Relaxed structures: Fm-3m CdF2(110) on Fd-3m La2Zr2O7(110)

4 cells of CdF2(110) on 1 of La2Zr2O7(110), with [1-10] along [1-10]; the film is strained by +0.2% and +0.2% in the plane and −0.1% along its normal. The learned potential PET-MAD placed the film on the substrate, for up to three pairs of terminations. DFT then relaxed up to 6 Å on each side of the interface, with the rest of the substrate held and the rest of the film rigid, and the same atoms of each slab alone.

The interface (40 Cd, 80 F, 20 La, 70 O and 20 Zr atoms), relaxed in r2SCAN+rVV10:
230
Lattice="7.6252 0 0 0 10.7837 0 0 0 51.2" pbc="T T F"
O 1.7 8.136 6.543
O 5.925 8.134 6.549
La 3.809 9.623 6.772
Zr 0 9.255 6.869
O 1.493 0.008 7.096
O 6.132 0.007 7.095
O 3.814 0.68 8.417
La 1.927 6.744 8.549
La 5.697 6.744 8.543
O 0 2.134 8.637
O 3.813 5.228 8.627
O 3.81 8.34 8.582
Zr 1.81 1.202 8.712
Zr 5.815 1.199 8.711
O 0 5.549 8.695
O 0.003 8.571 8.702
O 2.254 2.711 10.088
O 5.368 2.712 10.084
O 1.597 10.747 10.234
O 6.027 10.748 10.236
Zr 3.811 4.118 10.395
La 7.624 4.053 10.389
La 3.812 9.314 10.624
Zr 0 9.361 10.615
O 2.242 5.39 10.899
O 5.381 5.387 10.904
O 1.597 8.108 10.877
O 6.028 8.105 10.872
O 3.813 0 12.434
La 1.906 1.348 12.434
La 5.719 1.348 12.434
O 0 2.696 12.434
O 3.813 3.158 12.434
O 0 5.854 12.434
Zr 1.906 6.74 12.434
Zr 5.719 6.74 12.434
O 3.813 7.626 12.434
O 0 10.322 12.434
O 2.233 5.392 14.014
O 5.392 5.392 14.014
O 1.579 8.088 14.014
O 6.046 8.088 14.014
La 0 4.044 14.34
Zr 3.813 4.044 14.34
Zr 0 9.436 14.34
La 3.813 9.436 14.34
O 1.579 0 14.667
O 6.046 0 14.667
O 2.233 2.696 14.667
O 5.392 2.696 14.667
O 3.813 0.462 16.247
Zr 1.906 1.348 16.247
Zr 5.719 1.348 16.247
O 0 2.234 16.247
O 3.813 4.93 16.247
O 0 5.392 16.247
La 1.906 6.74 16.247
La 5.719 6.74 16.247
O 3.813 8.088 16.247
O 0 8.55 16.247
O 1.579 0 17.826
O 6.046 0 17.826
O 2.233 2.696 17.826
O 5.392 2.696 17.826
La 0 4.044 18.153
Zr 3.813 4.044 18.153
Zr 0 9.436 18.153
La 3.813 9.436 18.153
O 2.233 5.392 18.48
O 5.392 5.392 18.48
O 1.579 8.088 18.48
O 6.046 8.088 18.48
O 3.813 0 20.059
La 1.906 1.348 20.059
La 5.719 1.348 20.059
O 0 2.696 20.059
O 3.813 3.158 20.059
O 0 5.854 20.059
Zr 1.906 6.74 20.059
Zr 5.719 6.74 20.059
O 3.813 7.626 20.059
O 0 10.322 20.059
O 5.396 5.349 21.581
O 2.22 5.362 21.594
O 6.073 8.079 21.644
O 1.574 8.071 21.659
Zr 0.037 9.4 21.931
La 3.785 9.395 21.93
La 7.618 4.015 22.096
Zr 3.803 4.109 22.079
O 6.028 10.758 22.228
O 1.6 10.774 22.286
O 2.238 2.707 22.398
O 5.342 2.689 22.46
Zr 5.768 1.178 23.747
O 3.821 5.2 23.817
O 7.613 5.498 23.783
La 1.937 6.674 23.812
La 5.694 6.726 23.793
O 3.791 8.185 23.84
O 3.823 0.402 23.858
Zr 1.889 1.308 23.854
O 7.611 2.019 23.857
O 7.582 8.743 23.901
F 2.627 2.439 25.509
O 1.512 10.73 25.493
O 6.008 0.12 25.586
La 3.778 9.535 25.698
Zr 0.015 9.242 25.828
O 1.7 7.985 25.889
O 5.852 8.049 25.889
Cd 1.742 1.401 27.318
Cd 5.863 1.251 27.496
F 7.549 2.664 27.535
F 3.77 0.429 27.63
F 3.788 5.551 27.626
F 7.587 5.564 27.573
Cd 1.878 6.834 27.709
Cd 5.686 6.864 27.697
F 0.042 10.668 27.673
F 7.601 8.239 27.816
F 3.77 8.337 27.817
F 2.067 2.8 29.163
F 5.456 2.765 29.182
Cd 7.594 4.128 29.272
F 1.884 0.14 29.525
F 5.704 0.113 29.519
Cd 3.776 4.254 29.465
F 1.841 5.476 29.528
F 5.72 5.468 29.519
F 1.884 8.208 29.614
F 5.682 8.221 29.612
Cd 3.77 9.618 29.612
Cd 7.62 9.551 29.649
F 7.588 2.843 31.163
Cd 1.885 1.538 31.312
Cd 5.677 1.536 31.331
F 3.776 2.878 31.349
F 3.792 0.216 31.41
F 7.592 0.209 31.422
F 3.784 5.549 31.383
F 7.592 5.5 31.392
Cd 1.865 6.861 31.414
Cd 5.7 6.864 31.405
F 3.783 8.238 31.446
F 7.596 8.207 31.464
F 1.876 0.161 33.266
F 5.689 0.161 33.266
F 1.876 2.857 33.266
F 5.689 2.857 33.266
Cd 3.782 4.205 33.266
Cd 7.595 4.205 33.266
F 1.876 5.553 33.266
F 5.689 5.553 33.266
F 1.876 8.249 33.266
F 5.689 8.249 33.266
Cd 3.782 9.597 33.266
Cd 7.595 9.597 33.266
F 3.782 0.161 35.165
F 7.595 0.161 35.165
Cd 1.876 1.509 35.165
Cd 5.689 1.509 35.165
F 3.782 2.857 35.165
F 7.595 2.857 35.165
F 3.782 5.553 35.165
F 7.595 5.553 35.165
Cd 1.876 6.901 35.165
Cd 5.689 6.901 35.165
F 3.782 8.249 35.165
F 7.595 8.249 35.165
F 1.876 0.161 37.064
F 5.689 0.161 37.064
F 1.876 2.857 37.064
F 5.689 2.857 37.064
Cd 3.782 4.205 37.064
Cd 7.595 4.205 37.064
F 1.876 5.553 37.064
F 5.689 5.553 37.064
F 1.876 8.249 37.064
F 5.689 8.249 37.064
Cd 3.782 9.597 37.064
Cd 7.595 9.597 37.064
F 3.782 0.161 38.963
F 7.595 0.161 38.963
Cd 1.876 1.509 38.963
Cd 5.689 1.509 38.963
F 3.782 2.857 38.963
F 7.595 2.857 38.963
F 3.782 5.553 38.963
F 7.595 5.553 38.963
Cd 1.876 6.901 38.963
Cd 5.689 6.901 38.963
F 3.782 8.249 38.963
F 7.595 8.249 38.963
Cd 3.781 4.206 40.823
Cd 7.594 4.206 40.823
Cd 3.781 9.598 40.823
Cd 7.594 9.598 40.823
F 1.873 0.161 40.858
F 5.686 0.161 40.858
F 1.878 2.856 40.858
F 5.69 2.856 40.858
F 1.873 5.553 40.858
F 5.686 5.553 40.858
F 1.878 8.247 40.858
F 5.69 8.247 40.858
F 3.78 0.188 42.704
F 7.592 0.188 42.704
F 3.777 2.829 42.702
F 7.59 2.829 42.702
F 3.78 5.58 42.704
F 7.592 5.58 42.704
F 3.777 8.221 42.702
F 7.59 8.221 42.702
Cd 1.872 1.509 42.838
Cd 5.685 1.509 42.838
Cd 1.872 6.901 42.838
Cd 5.685 6.901 42.838
Cd 3.778 4.203 44.483
Cd 7.59 4.203 44.483
Cd 3.778 9.595 44.483
Cd 7.59 9.595 44.483
F 1.867 0.085 44.675
F 5.679 0.085 44.675
F 1.874 2.931 44.674
F 5.686 2.931 44.674
F 1.867 5.477 44.675
F 5.679 5.477 44.675
F 1.874 8.323 44.674
F 5.686 8.323 44.674

The strained slab of Fm-3m CdF2(110) alone (40 Cd and 80 F atoms), relaxed in r2SCAN+rVV10:
120
Lattice="7.6252 0 0 0 10.7837 0 0 0 30.24" pbc="T T F"
F 3.787 0.226 6.576
F 7.6 0.226 6.576
F 3.786 2.772 6.576
F 7.598 2.771 6.575
F 3.787 5.616 6.576
F 7.6 5.616 6.575
F 3.786 8.165 6.575
F 7.599 8.165 6.574
Cd 1.88 1.499 6.757
Cd 5.692 1.499 6.757
Cd 1.88 6.89 6.757
Cd 5.693 6.89 6.757
Cd 3.786 4.194 8.416
Cd 7.599 4.194 8.415
Cd 3.786 9.586 8.416
Cd 7.599 9.586 8.415
F 1.88 0.127 8.529
F 5.693 0.127 8.53
F 1.879 2.87 8.529
F 5.692 2.87 8.53
F 1.88 5.519 8.53
F 5.693 5.518 8.53
F 1.88 8.262 8.53
F 5.692 8.262 8.53
F 3.786 0.148 10.374
F 7.598 0.148 10.374
Cd 1.88 1.499 10.412
Cd 5.692 1.499 10.412
F 3.786 2.849 10.375
F 7.598 2.849 10.374
F 3.786 5.541 10.374
F 7.598 5.54 10.373
Cd 1.879 6.891 10.412
Cd 5.692 6.891 10.412
F 3.785 8.241 10.374
F 7.598 8.24 10.374
F 1.88 0.151 12.273
F 5.693 0.151 12.273
F 1.88 2.847 12.273
F 5.693 2.847 12.273
Cd 3.786 4.195 12.273
Cd 7.599 4.195 12.273
F 1.88 5.543 12.273
F 5.693 5.543 12.273
F 1.88 8.239 12.273
F 5.693 8.239 12.273
Cd 3.786 9.587 12.273
Cd 7.599 9.587 12.273
F 3.786 0.151 14.172
F 7.599 0.151 14.172
Cd 1.88 1.499 14.172
Cd 5.693 1.499 14.172
F 3.786 2.847 14.172
F 7.599 2.847 14.172
F 3.786 5.543 14.172
F 7.599 5.543 14.172
Cd 1.88 6.891 14.172
Cd 5.693 6.891 14.172
F 3.786 8.239 14.172
F 7.599 8.239 14.172
F 1.88 0.151 16.07
F 5.693 0.151 16.07
F 1.88 2.847 16.07
F 5.693 2.847 16.07
Cd 3.786 4.195 16.07
Cd 7.599 4.195 16.07
F 1.88 5.543 16.07
F 5.693 5.543 16.07
F 1.88 8.239 16.07
F 5.693 8.239 16.07
Cd 3.786 9.587 16.07
Cd 7.599 9.587 16.07
F 3.786 0.151 17.969
F 7.599 0.151 17.969
Cd 1.88 1.499 17.969
Cd 5.693 1.499 17.969
F 3.786 2.847 17.969
F 7.599 2.847 17.969
F 3.786 5.543 17.969
F 7.599 5.543 17.969
Cd 1.88 6.891 17.969
Cd 5.693 6.891 17.969
F 3.786 8.239 17.969
F 7.599 8.239 17.969
Cd 3.785 4.196 19.83
Cd 7.598 4.196 19.83
Cd 3.785 9.588 19.83
Cd 7.598 9.588 19.83
F 1.877 0.151 19.865
F 5.689 0.151 19.865
F 1.881 2.845 19.864
F 5.694 2.845 19.864
F 1.877 5.543 19.865
F 5.689 5.543 19.865
F 1.881 8.237 19.864
F 5.694 8.237 19.864
F 3.783 0.178 21.71
F 7.596 0.178 21.71
F 3.781 2.819 21.709
F 7.594 2.819 21.709
F 3.783 5.57 21.71
F 7.596 5.57 21.71
F 3.781 8.211 21.709
F 7.594 8.211 21.709
Cd 1.876 1.499 21.845
Cd 5.689 1.499 21.845
Cd 1.876 6.891 21.845
Cd 5.689 6.891 21.845
Cd 3.782 4.193 23.49
Cd 7.594 4.193 23.49
Cd 3.782 9.585 23.49
Cd 7.594 9.585 23.49
F 1.871 0.075 23.682
F 5.683 0.075 23.682
F 1.878 2.921 23.68
F 5.69 2.921 23.68
F 1.871 5.467 23.682
F 5.683 5.467 23.682
F 1.878 8.313 23.68
F 5.69 8.313 23.68
